Relaxed structures from a DFT study of NH2NH adsorbed on Ru(0001) precovered with 6.9 Cl per nm²

They can include metastable forms and reference structures, such as a clean host or a free molecule. Learned potentials proposed many of the starting structures, and made any amorphous part.

A slab (Cl7H3N2Ru64), relaxed in rev-vdW-DF2 with the first 32 atoms held:
76
Lattice="10.8425 0 0 -5.4212 9.3898 0 0 0 22.5" pbc="T T F"
Ru 0 1.565 6
Ru 2.711 1.565 6
Ru 5.421 1.565 6
Ru 8.132 1.565 6
Ru -1.355 3.912 6
Ru 1.355 3.912 6
Ru 4.066 3.912 6
Ru 6.777 3.912 6
Ru -2.711 6.26 6
Ru 0 6.26 6
Ru 2.711 6.26 6
Ru 5.421 6.26 6
Ru -4.066 8.607 6
Ru -1.355 8.607 6
Ru 1.355 8.607 6
Ru 4.066 8.607 6
Ru 1.355 0.783 8.138
Ru 4.066 0.783 8.138
Ru 6.777 0.783 8.138
Ru 9.487 0.783 8.138
Ru 0 3.13 8.138
Ru 2.711 3.13 8.138
Ru 5.421 3.13 8.138
Ru 8.132 3.13 8.138
Ru -1.355 5.477 8.138
Ru 1.355 5.477 8.138
Ru 4.066 5.477 8.138
Ru 6.777 5.477 8.138
Ru -2.711 7.825 8.138
Ru 0 7.825 8.138
Ru 2.711 7.825 8.138
Ru 5.421 7.825 8.138
Ru 0.009 1.536 10.289
Ru 2.714 1.558 10.277
Ru 5.426 1.556 10.28
Ru 8.142 1.563 10.273
Ru -1.363 3.914 10.261
Ru 1.361 3.905 10.256
Ru 4.077 3.904 10.269
Ru 6.778 3.914 10.269
Ru 0.003 6.249 10.264
Ru 5.424 6.241 10.27
Ru -2.709 6.255 10.262
Ru 2.718 6.258 10.262
Ru -4.056 8.627 10.285
Ru -1.354 8.62 10.284
Ru 1.365 8.605 10.264
Ru 4.065 8.61 10.267
Ru 6.78 0.758 12.318
Ru 8.133 3.114 12.309
Ru 0.002 3.164 12.292
Ru 2.706 3.153 12.301
Ru 5.438 3.173 12.345
Ru -1.364 5.478 12.318
Ru 1.352 5.464 12.306
Ru 4.033 5.493 12.325
Ru 6.806 5.484 12.322
Ru -2.704 7.776 12.32
Ru 0.016 7.832 12.299
Ru 2.714 7.787 12.324
Ru 5.425 7.834 12.286
Ru 4.064 0.769 12.434
Ru 9.456 0.798 12.355
Ru 1.357 0.743 12.491
N 2.734 1.159 13.993
N 2.694 2.546 14.35
Cl 0.143 4.556 14.331
Cl -2.904 6.426 14.333
Cl 0.127 9.17 14.318
Cl 8.513 1.959 14.375
Cl 3.203 6.579 14.379
Cl 5.586 9.073 14.382
Cl 5.546 3.565 14.672
H 2.728 0.542 14.822
H 3.567 2.846 14.837
H 1.845 2.785 14.883

A slab (Cl7H3N2Ru64), relaxed in rev-vdW-DF2 with the first 32 atoms held:
76
Lattice="10.8425 0 0 -5.4212 9.3898 0 0 0 22.5" pbc="T T F"
Ru 0 1.565 6
Ru 2.711 1.565 6
Ru 5.421 1.565 6
Ru 8.132 1.565 6
Ru -1.355 3.912 6
Ru 1.355 3.912 6
Ru 4.066 3.912 6
Ru 6.777 3.912 6
Ru -2.711 6.26 6
Ru 0 6.26 6
Ru 2.711 6.26 6
Ru 5.421 6.26 6
Ru -4.066 8.607 6
Ru -1.355 8.607 6
Ru 1.355 8.607 6
Ru 4.066 8.607 6
Ru 1.355 0.783 8.138
Ru 4.066 0.783 8.138
Ru 6.777 0.783 8.138
Ru 9.487 0.783 8.138
Ru 0 3.13 8.138
Ru 2.711 3.13 8.138
Ru 5.421 3.13 8.138
Ru 8.132 3.13 8.138
Ru -1.355 5.477 8.138
Ru 1.355 5.477 8.138
Ru 4.066 5.477 8.138
Ru 6.777 5.477 8.138
Ru -2.711 7.825 8.138
Ru 0 7.825 8.138
Ru 2.711 7.825 8.138
Ru 5.421 7.825 8.138
Ru -1.342 3.915 10.248
Ru -0.001 1.577 10.274
Ru 2.728 1.563 10.261
Ru 5.414 1.561 10.27
Ru 8.154 1.57 10.265
Ru 1.349 3.898 10.286
Ru 4.078 3.926 10.271
Ru 6.779 3.909 10.265
Ru -2.696 6.258 10.267
Ru -0.005 6.255 10.27
Ru 2.733 6.257 10.276
Ru 5.421 6.261 10.283
Ru -4.056 8.598 10.268
Ru -1.35 8.617 10.265
Ru 1.359 8.604 10.267
Ru 4.076 8.606 10.275
Ru 4.066 0.742 12.346
Ru 9.475 0.75 12.327
Ru 1.354 0.842 12.303
Ru 6.784 0.81 12.3
Ru 2.733 3.13 12.315
Ru 5.441 3.118 12.317
Ru 8.125 3.115 12.304
Ru -1.339 5.435 12.31
Ru 1.372 5.512 12.301
Ru 6.803 5.506 12.31
Ru -2.701 7.8 12.316
Ru 0.005 7.812 12.312
Ru 2.699 7.822 12.32
Ru 4.081 5.454 12.366
Ru 5.414 7.848 12.363
Ru 0.014 3.099 12.525
N 1.034 1.994 14.011
Cl 6.792 2.329 14.255
Cl -3.729 6.852 14.313
Cl 1.276 7.039 14.264
N 2.197 2.754 14.372
Cl -0.932 4.362 14.431
Cl 4.321 9.027 14.427
Cl 4.083 0.324 14.664
Cl 4.168 5.213 14.687
H 0.488 1.664 14.821
H 2.898 2.152 14.848
H 1.972 3.591 14.928

A slab (Cl7H3N2Ru64), relaxed in rev-vdW-DF2 with the first 32 atoms held:
76
Lattice="10.8425 0 0 -5.4212 9.3898 0 0 0 22.5" pbc="T T F"
Ru 0 1.565 6
Ru 2.711 1.565 6
Ru 5.421 1.565 6
Ru 8.132 1.565 6
Ru -1.355 3.912 6
Ru 1.355 3.912 6
Ru 4.066 3.912 6
Ru 6.777 3.912 6
Ru -2.711 6.26 6
Ru 0 6.26 6
Ru 2.711 6.26 6
Ru 5.421 6.26 6
Ru -4.066 8.607 6
Ru -1.355 8.607 6
Ru 1.355 8.607 6
Ru 4.066 8.607 6
Ru 1.355 0.783 8.138
Ru 4.066 0.783 8.138
Ru 6.777 0.783 8.138
Ru 9.487 0.783 8.138
Ru 0 3.13 8.138
Ru 2.711 3.13 8.138
Ru 5.421 3.13 8.138
Ru 8.132 3.13 8.138
Ru -1.355 5.477 8.138
Ru 1.355 5.477 8.138
Ru 4.066 5.477 8.138
Ru 6.777 5.477 8.138
Ru -2.711 7.825 8.138
Ru 0 7.825 8.138
Ru 2.711 7.825 8.138
Ru 5.421 7.825 8.138
Ru 0.012 1.549 10.267
Ru 2.716 1.555 10.28
Ru 5.423 1.561 10.282
Ru 8.133 1.569 10.269
Ru -1.366 3.91 10.255
Ru 1.358 3.899 10.265
Ru 4.078 3.895 10.273
Ru 6.771 3.906 10.272
Ru 5.428 6.242 10.269
Ru -2.71 6.251 10.261
Ru 0.003 6.261 10.251
Ru 2.719 6.252 10.258
Ru -4.054 8.628 10.29
Ru -1.342 8.629 10.307
Ru 1.365 8.606 10.273
Ru 4.062 8.604 10.267
Ru 6.776 0.767 12.311
Ru 9.488 0.758 12.298
Ru -0.048 3.134 12.309
Ru 8.154 3.13 12.318
Ru 2.696 3.154 12.316
Ru -1.329 5.484 12.291
Ru 1.332 5.473 12.293
Ru 4.034 5.486 12.314
Ru 6.811 5.493 12.321
Ru -2.721 7.763 12.326
Ru 0.03 7.792 12.338
Ru 2.725 7.773 12.324
Ru 5.417 7.815 12.289
Ru 5.444 3.169 12.361
Ru 1.349 0.763 12.47
Ru 4.066 0.786 12.468
N 2.703 1.143 14.004
Cl 10.723 0.019 14.307
Cl 5.631 0.082 14.314
Cl 0.061 6.028 14.307
N 2.664 2.534 14.369
Cl -1.41 3.043 14.383
Cl 3.463 6.643 14.382
Cl -3.418 6.704 14.395
Cl 5.61 3.475 14.69
H 2.697 0.527 14.833
H 1.819 2.757 14.912
H 3.538 2.828 14.857

A slab (Cl7H3N2Ru64), relaxed in rev-vdW-DF2 with the first 32 atoms held:
76
Lattice="10.8425 0 0 -5.4212 9.3898 0 0 0 22.5" pbc="T T F"
Ru 0 1.565 6
Ru 2.711 1.565 6
Ru 5.421 1.565 6
Ru 8.132 1.565 6
Ru -1.355 3.912 6
Ru 1.355 3.912 6
Ru 4.066 3.912 6
Ru 6.777 3.912 6
Ru -2.711 6.26 6
Ru 0 6.26 6
Ru 2.711 6.26 6
Ru 5.421 6.26 6
Ru -4.066 8.607 6
Ru -1.355 8.607 6
Ru 1.355 8.607 6
Ru 4.066 8.607 6
Ru 1.355 0.783 8.138
Ru 4.066 0.783 8.138
Ru 6.777 0.783 8.138
Ru 9.487 0.783 8.138
Ru 0 3.13 8.138
Ru 2.711 3.13 8.138
Ru 5.421 3.13 8.138
Ru 8.132 3.13 8.138
Ru -1.355 5.477 8.138
Ru 1.355 5.477 8.138
Ru 4.066 5.477 8.138
Ru 6.777 5.477 8.138
Ru -2.711 7.825 8.138
Ru 0 7.825 8.138
Ru 2.711 7.825 8.138
Ru 5.421 7.825 8.138
Ru 0.004 1.55 10.289
Ru 5.418 1.539 10.285
Ru 2.713 1.557 10.278
Ru 8.134 1.562 10.271
Ru -1.351 3.914 10.27
Ru 1.355 3.904 10.268
Ru 4.069 3.906 10.256
Ru 6.79 3.914 10.258
Ru 0.002 6.238 10.269
Ru 5.424 6.249 10.267
Ru -2.703 6.255 10.263
Ru 2.712 6.258 10.261
Ru -4.062 8.622 10.283
Ru -1.361 8.626 10.286
Ru 1.363 8.61 10.264
Ru 4.068 8.608 10.27
Ru 6.801 0.79 12.334
Ru 9.47 0.772 12.348
Ru 8.133 3.122 12.304
Ru -0.007 3.177 12.34
Ru 2.722 3.152 12.3
Ru 5.429 3.165 12.294
Ru -1.381 5.486 12.327
Ru 1.394 5.493 12.32
Ru 4.068 5.467 12.316
Ru 6.792 5.472 12.311
Ru -2.717 7.776 12.319
Ru 0.003 7.834 12.283
Ru 2.708 7.788 12.316
Ru 5.414 7.831 12.301
Ru 1.362 0.759 12.447
Ru 4.069 0.75 12.488
N 2.698 1.162 13.995
Cl 7.971 1.812 14.319
N 2.735 2.549 14.35
Cl 5.339 4.516 14.336
Cl -2.473 6.46 14.345
Cl 5.394 9.107 14.345
Cl 2.287 6.557 14.371
Cl -0.127 9.096 14.373
Cl -0.103 3.62 14.663
H 2.701 0.545 14.823
H 1.861 2.851 14.834
H 3.583 2.79 14.883

A slab (Cl7H3N2Ru64), relaxed in rev-vdW-DF2 with the first 32 atoms held:
76
Lattice="10.8425 0 0 -5.4212 9.3898 0 0 0 22.5" pbc="T T F"
Ru 0 1.565 6
Ru 2.711 1.565 6
Ru 5.421 1.565 6
Ru 8.132 1.565 6
Ru -1.355 3.912 6
Ru 1.355 3.912 6
Ru 4.066 3.912 6
Ru 6.777 3.912 6
Ru -2.711 6.26 6
Ru 0 6.26 6
Ru 2.711 6.26 6
Ru 5.421 6.26 6
Ru -4.066 8.607 6
Ru -1.355 8.607 6
Ru 1.355 8.607 6
Ru 4.066 8.607 6
Ru 1.355 0.783 8.138
Ru 4.066 0.783 8.138
Ru 6.777 0.783 8.138
Ru 9.487 0.783 8.138
Ru 0 3.13 8.138
Ru 2.711 3.13 8.138
Ru 5.421 3.13 8.138
Ru 8.132 3.13 8.138
Ru -1.355 5.477 8.138
Ru 1.355 5.477 8.138
Ru 4.066 5.477 8.138
Ru 6.777 5.477 8.138
Ru -2.711 7.825 8.138
Ru 0 7.825 8.138
Ru 2.711 7.825 8.138
Ru 5.421 7.825 8.138
Ru 0.008 1.536 10.29
Ru 5.423 1.546 10.274
Ru 2.712 1.555 10.281
Ru 8.143 1.566 10.263
Ru -1.362 3.916 10.261
Ru 1.362 3.908 10.264
Ru 4.071 3.907 10.265
Ru 6.786 3.915 10.257
Ru -0.001 6.25 10.267
Ru 5.43 6.247 10.27
Ru -2.708 6.26 10.278
Ru 2.716 6.257 10.266
Ru -4.052 8.619 10.29
Ru -1.362 8.615 10.288
Ru 1.367 8.607 10.264
Ru 4.066 8.612 10.272
Ru 6.787 0.767 12.312
Ru 8.134 3.111 12.301
Ru -0.001 3.162 12.293
Ru 2.716 3.151 12.311
Ru 5.44 3.163 12.302
Ru 6.773 5.441 12.324
Ru -1.352 5.456 12.317
Ru 1.357 5.476 12.319
Ru 4.042 5.491 12.331
Ru 0.013 7.834 12.296
Ru 2.71 7.798 12.312
Ru 5.425 7.829 12.295
Ru 4.066 0.769 12.446
Ru 9.456 0.788 12.368
Ru -2.704 7.762 12.356
Ru 1.367 0.757 12.47
N 2.73 1.137 14
Cl -0.059 4.569 14.311
Cl 0.144 9.243 14.298
Cl 5.407 9.162 14.319
Cl 8.363 2.034 14.407
N 2.729 2.525 14.377
Cl 5.708 4.407 14.368
Cl 2.913 6.572 14.375
Cl -2.633 7.304 14.649
H 2.732 0.488 14.808
H 1.885 2.776 14.912
H 3.581 2.78 14.899
